Relaxed structures from a DFT study of CoCp(CO)2 adsorbed on fluorinated monoclinic HfO2(-111), with 18.3 F per nm²

They can include metastable forms and reference structures, such as a clean host or a free molecule. Learned potentials proposed many of the starting structures, and made any amorphous part.

A slab (C7CoF48H5Hf36O50), relaxed in r2SCAN+rVV10 with the first 48 atoms held:
147
Lattice="11.8704 0 0 -4.9449 11.0328 0 0 0 32" pbc="T T F"
F 9.338 1.95 5.002
F 3.736 5.632 5
F -1.868 9.308 5
F 0.893 5.012 5.549
F 6.496 1.331 5.55
F 7.156 8.689 5.55
F 2.478 2.905 5.79
F 8.741 6.584 5.793
F 3.136 10.257 5.793
F -0.059 2.375 5.91
F 6.208 6.051 5.912
F 0.603 9.726 5.913
F 7.902 3.656 6.112
F 2.297 7.333 6.113
F -3.308 11.009 6.113
F 10.588 0.273 6.436
F 4.982 3.952 6.436
F -0.624 7.63 6.437
O 4.238 0.622 6.831
Hf 9.644 2.478 6.787
O -1.368 4.301 6.831
Hf 4.039 6.155 6.787
O 4.898 7.978 6.832
Hf -1.566 9.832 6.787
Hf 6.326 0.195 7.047
Hf 0.721 3.875 7.045
Hf 6.986 7.552 7.046
Hf 3.796 2.488 7.232
Hf -1.809 6.166 7.234
Hf 4.457 9.844 7.234
F 8.348 0.873 7.5
F 2.743 4.551 7.499
F -2.862 8.229 7.502
Hf 0.484 0.349 7.714
Hf 6.749 4.027 7.713
Hf 1.143 7.705 7.713
F 1.806 2.053 7.871
O 5.873 2.157 7.941
F 8.072 5.729 7.873
O 0.267 5.835 7.941
F 2.467 9.407 7.875
O 6.533 9.512 7.942
O -0.677 2.062 8.205
O 5.588 5.74 8.205
O -0.017 9.419 8.206
O 8.494 3.226 8.455
O 2.889 6.904 8.455
O -2.716 10.583 8.455
O 3.813 2.903 9.172
O -1.789 6.606 9.163
O 4.467 10.259 9.192
O 6.621 0.198 9.52
O 0.996 3.887 9.479
O 7.258 7.569 9.492
O 0.208 0.255 9.82
O 6.48 3.917 9.816
O 0.876 7.614 9.819
Hf 5.497 1.977 10.117
Hf -0.117 5.655 10.097
Hf 6.163 9.339 10.118
O -1.412 4.096 10.226
O 4.213 0.423 10.266
Hf -0.292 2.324 10.296
Hf 5.974 5.988 10.273
O 4.875 7.775 10.296
Hf 0.383 9.675 10.323
Hf 8.538 3.462 10.495
O 4.015 5.366 10.497
Hf 2.923 7.151 10.498
Hf -2.675 10.837 10.512
O 9.631 1.674 10.553
O -1.563 9.05 10.552
Hf 2.761 3.802 10.71
Hf -2.845 7.488 10.711
Hf 8.365 0.091 10.768
O 1.754 1.866 10.974
O 8.025 5.524 10.957
O 2.435 9.182 11.043
O 1.624 5.582 11.337
O -3.947 9.278 11.341
O 7.247 1.886 11.384
O -1.198 6.502 11.637
O 4.462 2.897 11.654
O 5.095 10.199 11.698
O -0.232 2.696 12.336
O 5.972 6.132 12.327
O 0.453 9.995 12.366
O 2.627 0.097 12.596
O 8.873 3.711 12.591
O 3.261 7.295 12.594
O -3.265 7.286 12.823
F 0.147 0.121 12.931
O 2.378 3.651 12.857
Hf 7.747 5.425 13.041
F 0.727 7.424 12.966
O 3.047 10.924 12.959
Hf 1.472 1.804 13.065
F 6.433 3.686 13.204
Hf 2.124 9.056 13.156
F 6.238 8.513 13.269
F 5.465 1.348 13.43
F -0.12 5.025 13.45
Hf 7.638 1.897 13.612
Hf 1.966 5.662 13.599
Hf -1.255 6.998 13.625
Hf 4.387 3.33 13.671
Hf -3.636 9.286 13.699
Hf 5.151 10.644 13.682
O 9.686 1.516 13.789
O -1.567 8.918 13.775
O 3.968 5.237 13.992
Hf 4.91 6.99 13.982
Hf -0.749 10.739 14.041
Hf -1.401 3.368 14.065
F 4.015 9.011 14.241
F 3.169 1.835 14.385
F -2.417 5.453 14.363
F 0.321 2.156 14.686
F 6.666 5.932 14.669
F 0.998 9.608 14.727
F 2.37 7.301 14.788
F 8.394 3.308 14.914
F -2.833 10.726 14.91
F 6.643 10.082 14.959
F 7.153 1.049 15.234
F 1.689 4.676 15.206
F -3.6 8.075 15.187
F -0.257 6.856 15.262
F 5.26 3.147 15.361
F 4.991 7.335 15.84
F 4.44 0.15 15.868
F -1.096 3.81 15.871
O 4.486 10.932 15.886
C 4.001 10.36 16.797
H 0.999 8.39 16.931
H 6.046 0.004 17.428
C 1.383 8.853 17.826
Co 3.351 9.516 18.084
C 1.447 10.262 18.094
C 4.843 8.71 18.432
O 5.828 8.183 18.68
C 1.974 8.19 18.915
H 2.125 7.126 19.006
C 2.024 10.455 19.388
H 7.149 0.371 19.867
C 2.376 9.184 19.884
H 2.875 8.98 20.819

A slab (C7CoF48H5Hf36O50), relaxed in r2SCAN+rVV10 with the first 48 atoms held:
147
Lattice="11.8704 0 0 -4.9449 11.0328 0 0 0 32" pbc="T T F"
F 9.338 1.95 5.002
F 3.736 5.632 5
F -1.868 9.308 5
F 0.893 5.012 5.549
F 6.496 1.331 5.55
F 7.156 8.689 5.55
F 2.478 2.905 5.79
F 8.741 6.584 5.793
F 3.136 10.257 5.793
F -0.059 2.375 5.91
F 6.208 6.051 5.912
F 0.603 9.726 5.913
F 7.902 3.656 6.112
F 2.297 7.333 6.113
F -3.308 11.009 6.113
F 10.588 0.273 6.436
F 4.982 3.952 6.436
F -0.624 7.63 6.437
O 4.238 0.622 6.831
Hf 9.644 2.478 6.787
O -1.368 4.301 6.831
Hf 4.039 6.155 6.787
O 4.898 7.978 6.832
Hf -1.566 9.832 6.787
Hf 6.326 0.195 7.047
Hf 0.721 3.875 7.045
Hf 6.986 7.552 7.046
Hf 3.796 2.488 7.232
Hf -1.809 6.166 7.234
Hf 4.457 9.844 7.234
F 8.348 0.873 7.5
F 2.743 4.551 7.499
F -2.862 8.229 7.502
Hf 0.484 0.349 7.714
Hf 6.749 4.027 7.713
Hf 1.143 7.705 7.713
F 1.806 2.053 7.871
O 5.873 2.157 7.941
F 8.072 5.729 7.873
O 0.267 5.835 7.941
F 2.467 9.407 7.875
O 6.533 9.512 7.942
O -0.677 2.062 8.205
O 5.588 5.74 8.205
O -0.017 9.419 8.206
O 8.494 3.226 8.455
O 2.889 6.904 8.455
O -2.716 10.583 8.455
O 3.813 2.904 9.171
O -1.791 6.604 9.164
O 4.468 10.26 9.192
O 6.62 0.199 9.519
O 0.996 3.886 9.479
O 7.259 7.568 9.494
O 0.208 0.255 9.821
O 6.48 3.919 9.816
O 0.875 7.613 9.819
Hf 5.495 1.977 10.115
Hf -0.116 5.655 10.096
Hf 6.163 9.34 10.122
O -1.411 4.096 10.228
O 4.211 0.424 10.267
Hf -0.291 2.323 10.297
Hf 5.974 5.988 10.274
O 4.875 7.776 10.294
Hf 0.382 9.675 10.321
Hf 8.539 3.464 10.492
O 4.016 5.366 10.498
Hf 2.923 7.15 10.496
O -1.564 9.049 10.55
Hf -2.675 10.835 10.515
O 9.631 1.675 10.555
Hf 2.762 3.8 10.71
Hf -2.845 7.488 10.714
Hf 8.368 0.091 10.765
O 1.755 1.864 10.976
O 8.025 5.523 10.963
O 2.436 9.183 11.036
O 1.624 5.578 11.336
O -3.948 9.277 11.343
O 7.247 1.889 11.377
O 4.462 2.897 11.65
O -1.193 6.506 11.639
O 5.095 10.199 11.704
O -0.234 2.69 12.338
O 5.976 6.145 12.329
O 0.452 9.993 12.363
O 2.62 0.088 12.605
O 8.874 3.705 12.59
O 3.259 7.293 12.589
O -3.263 7.286 12.827
F 0.143 0.121 12.935
O 2.379 3.645 12.858
Hf 7.748 5.426 13.047
F 0.736 7.418 12.98
O 3.047 10.93 12.954
Hf 1.471 1.799 13.067
Hf 2.122 9.062 13.143
F 6.43 3.691 13.192
F 6.239 8.518 13.284
F 5.459 1.346 13.42
F -0.119 5.021 13.449
Hf 7.647 1.909 13.588
Hf 1.97 5.652 13.595
Hf -1.251 6.999 13.626
Hf 4.388 3.321 13.671
Hf -3.632 9.292 13.702
Hf 5.147 10.639 13.696
O 9.689 1.513 13.818
O -1.563 8.918 13.778
O 3.975 5.231 13.984
Hf 4.904 6.988 13.978
Hf -1.398 3.367 14.072
Hf -0.741 10.736 14.064
F 4.006 9.003 14.226
F 3.17 1.826 14.391
F -2.413 5.454 14.361
F 0.327 2.163 14.69
F 6.659 5.93 14.672
F 0.999 9.589 14.72
F 2.408 7.269 14.798
F 8.39 3.322 14.906
F -2.821 10.718 14.925
F 6.647 10.098 14.966
F 7.136 1.082 15.207
F 1.691 4.671 15.205
F -3.598 8.079 15.191
F -0.254 6.845 15.264
F 5.261 3.156 15.358
F 5.007 7.368 15.838
F 4.456 0.126 15.891
F -1.099 3.811 15.877
O 4.441 10.845 15.904
C 3.695 10.486 16.747
H 1.294 7.72 16.903
H 3.841 7.561 17.763
C 1.688 8.165 17.802
Co 2.588 10.052 17.925
C 6.817 0.599 17.962
O 6.339 1.634 18.028
C 3.041 8.083 18.265
H -0.045 9.288 18.618
C 0.985 8.981 18.707
C 3.151 8.8 19.498
C 1.893 9.375 19.762
H 4.047 8.919 20.087
H 1.647 10.018 20.593

A slab (C7CoF48H5Hf36O50), relaxed in r2SCAN+rVV10 with the first 48 atoms held:
147
Lattice="11.8704 0 0 -4.9449 11.0328 0 0 0 32" pbc="T T F"
F 9.338 1.95 5.002
F 3.736 5.632 5
F -1.868 9.308 5
F 0.893 5.012 5.549
F 6.496 1.331 5.55
F 7.156 8.689 5.55
F 2.478 2.905 5.79
F 8.741 6.584 5.793
F 3.136 10.257 5.793
F -0.059 2.375 5.91
F 6.208 6.051 5.912
F 0.603 9.726 5.913
F 7.902 3.656 6.112
F 2.297 7.333 6.113
F -3.308 11.009 6.113
F 10.588 0.273 6.436
F 4.982 3.952 6.436
F -0.624 7.63 6.437
O 4.238 0.622 6.831
Hf 9.644 2.478 6.787
O -1.368 4.301 6.831
Hf 4.039 6.155 6.787
O 4.898 7.978 6.832
Hf -1.566 9.832 6.787
Hf 6.326 0.195 7.047
Hf 0.721 3.875 7.045
Hf 6.986 7.552 7.046
Hf 3.796 2.488 7.232
Hf -1.809 6.166 7.234
Hf 4.457 9.844 7.234
F 8.348 0.873 7.5
F 2.743 4.551 7.499
F -2.862 8.229 7.502
Hf 0.484 0.349 7.714
Hf 6.749 4.027 7.713
Hf 1.143 7.705 7.713
F 1.806 2.053 7.871
O 5.873 2.157 7.941
F 8.072 5.729 7.873
O 0.267 5.835 7.941
F 2.467 9.407 7.875
O 6.533 9.512 7.942
O -0.677 2.062 8.205
O 5.588 5.74 8.205
O -0.017 9.419 8.206
O 8.494 3.226 8.455
O 2.889 6.904 8.455
O -2.716 10.583 8.455
O 3.805 2.903 9.19
O -1.792 6.581 9.174
O 4.477 10.284 9.163
O 6.598 0.214 9.491
O 1.016 3.875 9.519
O 7.261 7.564 9.48
O 0.216 0.258 9.819
O 6.473 3.933 9.819
O 0.874 7.594 9.816
Hf 5.503 1.984 10.117
Hf -0.108 5.655 10.118
Hf 6.149 9.333 10.097
O 4.854 7.774 10.226
O 4.215 0.42 10.297
Hf -0.277 2.319 10.322
O -1.392 4.101 10.265
Hf 5.973 6.001 10.295
Hf 0.369 9.665 10.274
Hf 8.535 3.481 10.511
Hf 2.933 7.139 10.494
O -1.59 9.044 10.497
Hf -2.682 10.829 10.498
O 9.648 1.694 10.552
O 4.026 5.351 10.552
Hf 8.366 0.133 10.711
Hf -2.845 7.48 10.711
Hf 2.76 3.768 10.767
O 1.774 1.827 11.043
O 8.02 5.542 10.974
O 2.42 9.202 10.957
O 7.263 1.923 11.34
O -3.981 9.259 11.337
O 1.642 5.563 11.384
O 5.067 10.18 11.637
O 4.435 2.843 11.697
O -1.143 6.574 11.654
O 6.033 6.372 12.335
O 0.366 9.809 12.328
O -0.207 2.639 12.368
O 8.893 3.773 12.596
O 3.268 7.389 12.59
O -2.343 10.973 12.594
O 3.001 10.963 12.824
F 6.413 3.798 12.93
O -3.228 7.328 12.856
F 0.067 0.068 12.965
O 2.387 3.567 12.959
Hf 2.142 9.102 13.041
Hf 7.737 5.481 13.065
Hf 1.463 1.702 13.158
F 0.829 7.363 13.203
F 5.577 1.158 13.269
F -0.14 5.025 13.429
F 6.145 8.701 13.448
Hf 2.032 5.574 13.612
Hf -3.639 9.338 13.599
Hf 5.011 10.674 13.624
Hf 7.574 1.929 13.7
Hf 4.491 3.289 13.68
Hf -1.218 7.007 13.671
O 9.643 1.562 13.777
O 4.08 5.194 13.785
Hf -1.41 3.382 14.041
O -1.637 8.914 13.991
Hf -0.695 10.667 13.982
Hf 4.864 7.044 14.064
F 3.355 1.657 14.244
F -2.438 5.513 14.385
F 3.848 9.13 14.363
F 0.336 2.248 14.731
F 6.585 5.832 14.685
F 1.061 9.609 14.669
F -3.233 10.977 14.788
F 8.378 3.369 14.91
F 2.789 6.983 14.914
F 5.982 2.727 14.959
F 7.607 0.719 15.188
F 1.547 4.723 15.233
F 7.954 8.352 15.206
F 6.012 10.527 15.259
F -0.343 6.825 15.36
F -0.617 11.005 15.841
O 3.829 3.587 15.885
F -1.164 3.836 15.866
F 5.17 7.487 15.87
C 3.362 3.002 16.797
H 0.464 0.834 16.952
H 0.412 3.499 17.352
C 0.814 1.351 17.831
C 0.795 2.768 18.046
Co 2.737 2.133 18.079
C 4.256 1.374 18.423
O 5.257 0.876 18.662
C 1.433 0.766 18.951
H -3.299 10.749 19.083
C 1.348 3.044 19.338
H 1.469 4.02 19.779
C 1.766 1.816 19.887
H 2.265 1.676 20.833

A slab (C7CoF48H5Hf36O50), relaxed in r2SCAN+rVV10 with the first 48 atoms held:
147
Lattice="11.8704 0 0 -4.9449 11.0328 0 0 0 32" pbc="T T F"
F 9.338 1.95 5.002
F 3.736 5.632 5
F -1.868 9.308 5
F 0.893 5.012 5.549
F 6.496 1.331 5.55
F 7.156 8.689 5.55
F 2.478 2.905 5.79
F 8.741 6.584 5.793
F 3.136 10.257 5.793
F -0.059 2.375 5.91
F 6.208 6.051 5.912
F 0.603 9.726 5.913
F 7.902 3.656 6.112
F 2.297 7.333 6.113
F -3.308 11.009 6.113
F 10.588 0.273 6.436
F 4.982 3.952 6.436
F -0.624 7.63 6.437
O 4.238 0.622 6.831
Hf 9.644 2.478 6.787
O -1.368 4.301 6.831
Hf 4.039 6.155 6.787
O 4.898 7.978 6.832
Hf -1.566 9.832 6.787
Hf 6.326 0.195 7.047
Hf 0.721 3.875 7.045
Hf 6.986 7.552 7.046
Hf 3.796 2.488 7.232
Hf -1.809 6.166 7.234
Hf 4.457 9.844 7.234
F 8.348 0.873 7.5
F 2.743 4.551 7.499
F -2.862 8.229 7.502
Hf 0.484 0.349 7.714
Hf 6.749 4.027 7.713
Hf 1.143 7.705 7.713
F 1.806 2.053 7.871
O 5.873 2.157 7.941
F 8.072 5.729 7.873
O 0.267 5.835 7.941
F 2.467 9.407 7.875
O 6.533 9.512 7.942
O -0.677 2.062 8.205
O 5.588 5.74 8.205
O -0.017 9.419 8.206
O 8.494 3.226 8.455
O 2.889 6.904 8.455
O -2.716 10.583 8.455
O 3.811 2.911 9.174
O -1.793 6.59 9.171
O 4.472 10.272 9.171
O 6.6 0.205 9.481
O 0.998 3.88 9.484
O 7.261 7.556 9.476
O 0.211 0.252 9.816
O 6.477 3.928 9.816
O 0.871 7.604 9.816
Hf 5.502 1.974 10.093
Hf -0.102 5.65 10.09
Hf 6.164 9.327 10.087
O 4.211 0.42 10.278
Hf -0.29 2.311 10.299
O -1.394 4.097 10.268
Hf 5.971 5.989 10.295
O 4.871 7.775 10.256
Hf 0.368 9.667 10.299
O 9.632 1.684 10.537
Hf 8.532 3.469 10.512
O 4.024 5.362 10.534
Hf 2.926 7.151 10.511
O -1.58 9.04 10.532
Hf -2.682 10.825 10.514
Hf 8.343 0.128 10.716
Hf 2.74 3.806 10.722
Hf -2.868 7.489 10.712
O 1.764 1.848 10.993
O 8.026 5.531 10.985
O 2.417 9.209 10.985
O 7.246 1.903 11.337
O 1.641 5.58 11.342
O -3.969 9.258 11.328
O 4.433 2.868 11.65
O -1.176 6.545 11.634
O 5.092 10.214 11.638
O -0.259 2.555 12.351
O 6.002 6.238 12.35
O 0.393 9.895 12.356
O 2.64 0.03 12.61
O 8.912 3.725 12.607
O 3.329 7.423 12.589
F 0.168 0.049 12.939
O 2.366 3.614 12.86
F 6.433 3.743 12.932
O -3.238 7.306 12.855
F 0.832 7.402 12.932
O 3.027 10.968 12.856
Hf 1.49 1.753 13.092
Hf 7.758 5.442 13.075
Hf 2.151 9.108 13.09
F 5.504 1.2 13.294
F -0.127 4.898 13.3
F 6.16 8.572 13.326
Hf 4.449 3.292 13.589
Hf -1.164 6.965 13.572
Hf 5.105 10.639 13.575
Hf 7.522 1.899 13.746
Hf 1.903 5.574 13.743
Hf -3.684 9.263 13.764
O 3.992 5.162 13.949
O 9.611 1.476 13.953
Hf -1.409 3.301 14.037
Hf 4.847 6.983 14.033
O -1.598 8.832 13.979
Hf -0.746 10.659 14.038
F 3.272 1.806 14.35
F -2.363 5.511 14.378
F 3.918 9.181 14.387
F 0.323 2.114 14.688
F 6.607 5.809 14.686
F 1 9.482 14.696
F 8.322 3.381 14.911
F 2.692 7.083 14.868
F -2.887 10.743 14.916
F 5.826 2.82 14.979
F 0.159 6.545 15.008
F 6.433 10.226 15.017
F 7.383 0.751 15.249
F 1.69 4.421 15.22
F 8.016 8.115 15.258
F 4.54 0.172 15.817
F -1.101 3.829 15.822
F 5.144 7.467 15.838
H 6.665 4.515 16.66
O 2.256 2.041 17.019
C 3.013 2.847 17.337
H 6.038 2.028 17.492
C 6.176 4.253 17.58
O 2.262 6.208 17.591
C 3.006 5.337 17.677
Co 4.116 4.042 17.892
C 5.86 2.947 18.03
H 5.748 6.237 18.496
C 5.702 5.161 18.565
C 5.249 3.048 19.331
C 5.157 4.411 19.664
H 4.892 2.219 19.921
H 4.719 4.826 20.558

The free adsorbate (C7CoH5O2), relaxed in r2SCAN+rVV10:
15
C7CoH5O2
Co 0.629 0.038 -0.298
C -1.281 0.778 -0.355
C -1.334 -0.633 -0.562
C -0.75 -1.238 0.571
C -0.383 -0.202 1.506
C -0.728 1.039 0.942
H -1.615 1.528 -1.055
H -1.712 -1.136 -1.438
H -0.592 -2.295 0.718
H 0.095 -0.361 2.459
H -0.571 2.011 1.38
C 1.317 1.034 -1.512
O 1.775 1.704 -2.327
C 2.088 -0.839 -0.086
O 3.065 -1.429 0.057
